Relaxed structures from a DFT study of H2S adsorbed on fluorinated MgO(111), with 13.1 bridging F per nm²

They can include metastable forms and reference structures, such as a clean host or a free molecule. Learned potentials proposed many of the starting structures, and made any amorphous part.

A slab (F24H2Mg36O24S), relaxed in r2SCAN+rVV10 with the first 24 atoms held:
87
Lattice="10.2758 0 0 -5.1379 8.8991 0 0 0 24" pbc="T T F"
F 3.424 0.003 5
F 8.561 0.003 5
F 0.855 1.486 5
F 5.992 1.486 5
F -1.715 2.969 5
F 3.424 2.969 5
F 0.855 4.452 5
F 5.992 4.452 5
F -1.714 5.936 5
F 3.424 5.936 5
F -4.283 7.419 5
F 0.855 7.419 5
Mg -0.002 0.003 5.961
Mg 5.136 0.003 5.961
Mg 2.567 1.486 5.961
Mg 7.705 1.486 5.961
Mg -0.002 2.969 5.961
Mg 5.136 2.969 5.961
Mg -2.571 4.452 5.961
Mg 2.567 4.452 5.961
Mg -0.002 5.936 5.961
Mg 5.136 5.936 5.961
Mg -2.571 7.419 5.961
Mg 2.567 7.419 5.961
O 1.711 0.003 7.176
O 6.849 0.003 7.177
O -0.858 1.486 7.176
O 4.28 1.486 7.177
O 1.711 2.969 7.176
O 6.848 2.969 7.177
O -0.858 4.452 7.177
O 4.28 4.452 7.177
O -3.427 5.935 7.176
O 1.711 5.936 7.176
O -0.858 7.419 7.177
O 4.28 7.419 7.177
Mg 3.424 0.003 8.389
Mg 8.561 0.003 8.389
Mg 0.854 1.486 8.386
Mg 5.992 1.486 8.391
Mg 3.425 2.969 8.389
Mg 8.561 2.969 8.389
Mg 0.854 4.454 8.387
Mg 5.992 4.452 8.389
Mg -1.715 5.936 8.388
Mg 3.423 5.936 8.388
Mg -4.284 7.418 8.387
Mg 0.854 7.419 8.389
O -0.001 0.004 9.601
O 5.136 0.003 9.601
O 2.566 1.486 9.599
O 7.706 1.486 9.6
O -0.002 2.968 9.599
O 5.135 2.969 9.602
O -2.571 4.452 9.6
O 2.567 4.453 9.598
O -0.002 5.935 9.6
O 5.136 5.936 9.6
O -2.572 7.417 9.598
O 2.568 7.419 9.6
Mg 1.71 0.001 10.808
Mg 6.849 0.003 10.819
Mg -0.858 1.486 10.815
Mg 4.281 1.484 10.825
Mg 1.709 2.971 10.805
Mg 6.849 2.97 10.818
Mg -0.859 4.453 10.816
Mg 4.28 4.454 10.816
Mg -3.427 5.936 10.816
Mg 1.711 5.935 10.817
Mg -0.858 7.418 10.818
Mg 4.279 7.418 10.816
F 8.565 0.004 11.777
F 0.86 1.487 11.784
F 5.996 1.487 11.775
F -1.712 2.969 11.777
F 3.415 2.973 11.771
F 0.855 4.449 11.775
F 5.992 4.454 11.776
F -1.715 5.935 11.776
F 3.424 5.936 11.775
F -4.283 7.421 11.776
F 0.855 7.417 11.776
F -1.722 8.898 11.77
H 2.276 1.681 14.085
S 3.393 2.057 14.727
H 3.074 1.326 15.807

A slab (F24H2Mg36O24S), relaxed in r2SCAN+rVV10 with the first 24 atoms held:
87
Lattice="10.2758 0 0 -5.1379 8.8991 0 0 0 24" pbc="T T F"
F 3.424 0.003 5
F 8.561 0.003 5
F 0.855 1.486 5
F 5.992 1.486 5
F -1.715 2.969 5
F 3.424 2.969 5
F 0.855 4.452 5
F 5.992 4.452 5
F -1.714 5.936 5
F 3.424 5.936 5
F -4.283 7.419 5
F 0.855 7.419 5
Mg -0.002 0.003 5.961
Mg 5.136 0.003 5.961
Mg 2.567 1.486 5.961
Mg 7.705 1.486 5.961
Mg -0.002 2.969 5.961
Mg 5.136 2.969 5.961
Mg -2.571 4.452 5.961
Mg 2.567 4.452 5.961
Mg -0.002 5.936 5.961
Mg 5.136 5.936 5.961
Mg -2.571 7.419 5.961
Mg 2.567 7.419 5.961
O 1.71 0.003 7.176
O 6.848 0.003 7.176
O -0.858 1.486 7.177
O 4.28 1.486 7.177
O 1.711 2.969 7.177
O 6.849 2.969 7.177
O -0.858 4.452 7.176
O 4.28 4.452 7.177
O -3.427 5.936 7.176
O 1.711 5.935 7.177
O -0.858 7.419 7.177
O 4.28 7.419 7.177
Mg 3.423 0.003 8.387
Mg 8.561 0.002 8.388
Mg 0.855 1.486 8.388
Mg 5.992 1.486 8.387
Mg -1.714 2.969 8.387
Mg 3.423 2.971 8.391
Mg 0.855 4.452 8.39
Mg 5.991 4.453 8.389
Mg -1.713 5.935 8.387
Mg 3.423 5.934 8.391
Mg -4.284 7.419 8.387
Mg 0.855 7.419 8.389
O -0.002 0.002 9.6
O 5.136 0.004 9.6
O 2.566 1.484 9.598
O 7.705 1.486 9.599
O -0.003 2.969 9.6
O 5.137 2.97 9.601
O -2.57 4.452 9.597
O 2.567 4.452 9.603
O -0.002 5.936 9.6
O 5.137 5.935 9.601
O -2.571 7.419 9.599
O 2.566 7.421 9.598
Mg 1.711 0.003 10.815
Mg 6.849 0.003 10.816
Mg -0.858 1.487 10.815
Mg 4.28 1.483 10.809
Mg 1.71 2.969 10.819
Mg 6.85 2.968 10.807
Mg -0.858 4.452 10.816
Mg 4.278 4.453 10.834
Mg -3.426 5.937 10.808
Mg 1.71 5.936 10.82
Mg -0.858 7.418 10.815
Mg 4.28 7.421 10.812
F 3.424 0.002 11.776
F 8.561 0.005 11.776
F 0.853 1.484 11.776
F 5.991 1.49 11.78
F 3.423 2.955 11.77
F 8.559 2.969 11.776
F 0.852 4.452 11.776
F 6.004 4.452 11.777
F -1.717 5.936 11.776
F 3.423 5.948 11.77
F 0.852 7.422 11.776
F 5.993 7.416 11.779
H 5.077 3.349 14.35
H 5.331 5.258 14.4
S 4.398 4.399 14.837

A slab (F24H2Mg36O24S), relaxed in r2SCAN+rVV10 with the first 24 atoms held:
87
Lattice="10.2758 0 0 -5.1379 8.8991 0 0 0 24" pbc="T T F"
F 3.424 0.003 5
F 8.561 0.003 5
F 0.855 1.486 5
F 5.992 1.486 5
F -1.715 2.969 5
F 3.424 2.969 5
F 0.855 4.452 5
F 5.992 4.452 5
F -1.714 5.936 5
F 3.424 5.936 5
F -4.283 7.419 5
F 0.855 7.419 5
Mg -0.002 0.003 5.961
Mg 5.136 0.003 5.961
Mg 2.567 1.486 5.961
Mg 7.705 1.486 5.961
Mg -0.002 2.969 5.961
Mg 5.136 2.969 5.961
Mg -2.571 4.452 5.961
Mg 2.567 4.452 5.961
Mg -0.002 5.936 5.961
Mg 5.136 5.936 5.961
Mg -2.571 7.419 5.961
Mg 2.567 7.419 5.961
O 1.711 0.003 7.177
O 6.849 0.003 7.177
O -0.858 1.486 7.177
O 4.28 1.486 7.177
O 1.711 2.969 7.177
O 6.849 2.969 7.177
O -0.858 4.452 7.176
O 4.28 4.452 7.177
O -3.427 5.936 7.177
O 1.711 5.936 7.177
O -0.858 7.419 7.177
O 4.28 7.419 7.176
Mg 3.423 0.002 8.388
Mg 8.562 0.002 8.387
Mg 0.855 1.486 8.388
Mg 5.992 1.487 8.388
Mg -1.715 2.97 8.387
Mg 3.423 2.97 8.389
Mg 0.855 4.453 8.388
Mg 5.992 4.453 8.39
Mg -1.715 5.936 8.388
Mg 3.424 5.936 8.389
Mg -4.284 7.418 8.389
Mg 0.854 7.418 8.388
O -0.002 0.003 9.599
O 5.136 0.003 9.599
O 2.567 1.486 9.599
O 7.704 1.487 9.601
O -0.002 2.969 9.599
O 5.136 2.967 9.6
O -2.569 4.452 9.6
O 2.567 4.452 9.6
O -0.001 5.936 9.599
O 5.135 5.937 9.599
O -2.57 7.419 9.6
O 2.567 7.419 9.599
Mg 1.711 0.003 10.817
Mg 6.849 0.001 10.811
Mg -0.857 1.484 10.811
Mg 4.279 1.486 10.812
Mg 1.711 2.97 10.816
Mg 6.847 2.971 10.817
Mg -0.858 4.454 10.812
Mg 4.279 4.453 10.82
Mg -3.427 5.937 10.82
Mg 1.71 5.935 10.817
Mg -0.858 7.419 10.816
Mg 4.28 7.419 10.818
F 3.425 0.004 11.776
F 8.559 0.006 11.776
F 0.853 1.487 11.776
F 5.992 1.481 11.78
F -1.71 2.967 11.78
F 3.423 2.966 11.776
F 0.852 4.452 11.776
F 5.991 4.454 11.766
F -1.712 5.934 11.776
F 3.421 5.937 11.775
F -4.284 7.422 11.775
F 0.854 7.421 11.776
H 6.296 2.007 14.216
H 7.961 2.973 14.212
S 6.853 2.968 14.968

A slab (F24H2Mg36O24S), relaxed in r2SCAN+rVV10 with the first 24 atoms held:
87
Lattice="10.2758 0 0 -5.1379 8.8991 0 0 0 24" pbc="T T F"
F 3.424 0.003 5
F 8.561 0.003 5
F 0.855 1.486 5
F 5.992 1.486 5
F -1.715 2.969 5
F 3.424 2.969 5
F 0.855 4.452 5
F 5.992 4.452 5
F -1.714 5.936 5
F 3.424 5.936 5
F -4.283 7.419 5
F 0.855 7.419 5
Mg -0.002 0.003 5.961
Mg 5.136 0.003 5.961
Mg 2.567 1.486 5.961
Mg 7.705 1.486 5.961
Mg -0.002 2.969 5.961
Mg 5.136 2.969 5.961
Mg -2.571 4.452 5.961
Mg 2.567 4.452 5.961
Mg -0.002 5.936 5.961
Mg 5.136 5.936 5.961
Mg -2.571 7.419 5.961
Mg 2.567 7.419 5.961
O 1.711 0.003 7.177
O 6.848 0.003 7.177
O -0.858 1.486 7.177
O 4.28 1.486 7.177
O 1.711 2.969 7.177
O 6.848 2.969 7.177
O -0.858 4.452 7.177
O 4.28 4.453 7.177
O -3.427 5.935 7.177
O 1.711 5.936 7.177
O -0.858 7.419 7.177
O 4.28 7.419 7.177
Mg 3.424 0.003 8.387
Mg 8.56 0.003 8.389
Mg 0.854 1.486 8.387
Mg 5.992 1.486 8.389
Mg -1.715 2.969 8.389
Mg 3.424 2.97 8.388
Mg 0.854 4.453 8.388
Mg 5.992 4.452 8.388
Mg -1.714 5.935 8.388
Mg 3.423 5.936 8.389
Mg 0.855 7.419 8.389
Mg 5.992 7.418 8.387
O 0 0.003 9.601
O 5.135 0.003 9.601
O 2.567 1.486 9.599
O 7.705 1.487 9.599
O -0.001 2.968 9.6
O 5.136 2.97 9.6
O -2.571 4.452 9.599
O 2.567 4.453 9.599
O -0.002 5.935 9.6
O 5.137 5.936 9.6
O -2.571 7.418 9.599
O 2.567 7.418 9.599
Mg 1.712 0.003 10.808
Mg 6.847 0.003 10.82
Mg 4.279 1.486 10.817
Mg 9.416 1.486 10.816
Mg 1.712 2.971 10.811
Mg 6.849 2.969 10.818
Mg -0.858 4.453 10.816
Mg 4.28 4.452 10.816
Mg -3.426 5.933 10.811
Mg 1.711 5.936 10.818
Mg -0.859 7.419 10.817
Mg 4.278 7.419 10.817
F 3.418 0.003 11.776
F 8.561 0.003 11.766
F 0.858 1.487 11.779
F 5.99 1.487 11.775
F -1.712 2.97 11.776
F 3.421 2.969 11.776
F 0.855 4.45 11.776
F 5.993 4.455 11.776
F -1.717 5.936 11.776
F 3.426 5.935 11.776
F -4.279 7.418 11.779
F 0.853 7.418 11.775
H 0.494 0.966 14.186
H 5.673 7.941 14.188
S -5.106 8.893 14.987
